Relaxed surfaces of Th3AsN3 (R3m)

Miller indices refer to the conventional cell with roughly a = 4.0 Å, c = 29.9 Å. A slab's termination, or an adsorbate's site, needn't be the most stable one. Unless it was free, the lattice is the bulk crystal's, which may come from another functional.

A (01-15) slab (4 As, 12 N and 12 Th atoms), relaxed in r2SCAN with the first 12 atoms held:
28
Lattice="3.9945 0 0 1.9973 11.4741 0 0 0 26.5412" pbc="T T F"
Th 3.995 0.243 11.588
N 3.995 9.394 11.572
Th 1.997 3.387 12.082
As 3.995 5.766 12.13
Th 1.997 7.992 12.091
N 3.995 2.241 12.749
N 1.997 10.919 13.792
N 1.997 7.656 14.563
Th 3.995 9.979 14.579
Th 3.995 1.649 15.073
As 1.997 4.027 15.121
Th 3.995 6.254 15.082
N 3.995 2.995 8.086
Th 1.997 2.006 8.657
As 1.997 7.411 9.032
Th 3.995 5.043 9.117
Th 3.995 9.67 9.197
N 1.997 10.915 9.2
N 1.997 4.011 9.841
N 1.997 1.295 10.889
N 1.997 0.475 15.814
N 3.995 9.036 16.742
N 3.995 5.831 17.506
Th 1.997 8.275 17.521
Th 1.997 4.435 17.921
Th 3.995 11.362 18.075
As 3.995 2.288 18.299
N 1.997 10.201 18.534

A (11-20) slab (6 As, 18 N and 18 Th atoms), relaxed in r2SCAN:
42
Lattice="6.9187 0 0 2.3062 9.9203 0 0 0 25.6063" pbc="T T F"
As 4.681 8.107 7.564
Th 2.258 3.064 7.867
N 7.017 3.445 7.867
N 2.193 5.221 7.898
Th 6.905 5.807 7.882
Th 9.199 9.896 8.017
N 5.03 0.989 8.572
N 1.102 0.931 9.746
N 5.764 5.316 9.744
Th 3.443 5.964 9.726
As 8.052 7.915 9.746
Th 5.741 2.91 9.772
N 3.372 3.397 9.768
Th 5.75 9.836 9.755
Th 2.283 2.976 11.812
N 6.906 3.417 11.809
N 2.31 5.288 11.785
Th 6.908 5.907 11.817
As 4.578 7.986 11.817
N 4.59 0.943 11.938
Th 9.168 9.906 11.854
N 1.131 0.943 13.669
Th 5.743 2.976 13.794
N 3.446 3.417 13.797
N 5.769 5.288 13.821
Th 3.449 5.907 13.79
As 8.037 7.986 13.789
Th 5.708 9.906 13.753
Th 2.282 2.91 15.834
N 6.831 3.397 15.838
N 4.561 0.931 15.86
N 2.305 5.316 15.862
Th 6.903 5.964 15.88
As 4.592 7.915 15.861
Th 2.291 9.836 15.852
N 1.571 0.989 17.034
Th 5.739 9.896 17.59
Th 5.717 3.064 17.739
N 3.558 3.445 17.739
N 5.652 5.221 17.708
Th 3.446 5.807 17.725
As 8.14 8.107 18.043

A (0001) slab (2 As, 6 N and 6 Th atoms), relaxed in r2SCAN with the first 7 atoms held:
14
Lattice="3.9945 0 0 -1.9973 3.4594 0 0 0 33.4436" pbc="T T F"
As 0 2.306 12.857
Th 0 0 14.762
N 1.997 1.153 15.713
Th 0 2.306 17.73
N 0 0 18.148
N 0 2.306 20.041
Th 0 0 20.697
Th 0 0 7.87
N 1.997 1.153 8.238
N 0 0 10.112
Th 1.997 1.153 10.814
As 1.997 1.153 22.77
Th 0 2.306 24.926
N 0 0 25.438

A (01-12) slab (4 As, 12 N and 12 Th atoms), relaxed in r2SCAN with the first 11 atoms held:
28
Lattice="3.9945 0 0 0 10.1849 0 0 0 28.9549" pbc="T T F"
Th 0 8.612 12.087
As 1.997 6.495 12.779
N 0 1.725 12.854
Th 0 4.208 13.431
Th 1.997 1.057 13.883
N 1.997 3.308 14.406
N 0 9.016 14.549
Th 1.997 7.829 15.457
As 0 5.712 16.149
N 1.997 0.942 16.223
Th 1.997 3.424 16.801
N 0 0.09 8.866
Th 1.997 9.346 8.911
As 0 7.07 9.176
N 1.997 2.757 9.666
Th 1.997 4.938 10.137
Th 0 1.904 10.414
N 0 4.227 11.161
N 1.997 9.67 11.361
Th 0 0.255 17.178
N 0 2.507 17.831
N 1.997 8.192 17.935
Th 0 6.968 18.703
N 0 10.107 19.561
As 1.997 5.011 19.701
Th 0 2.681 20.137
Th 1.997 9.742 20.511
N 1.997 1.676 20.849
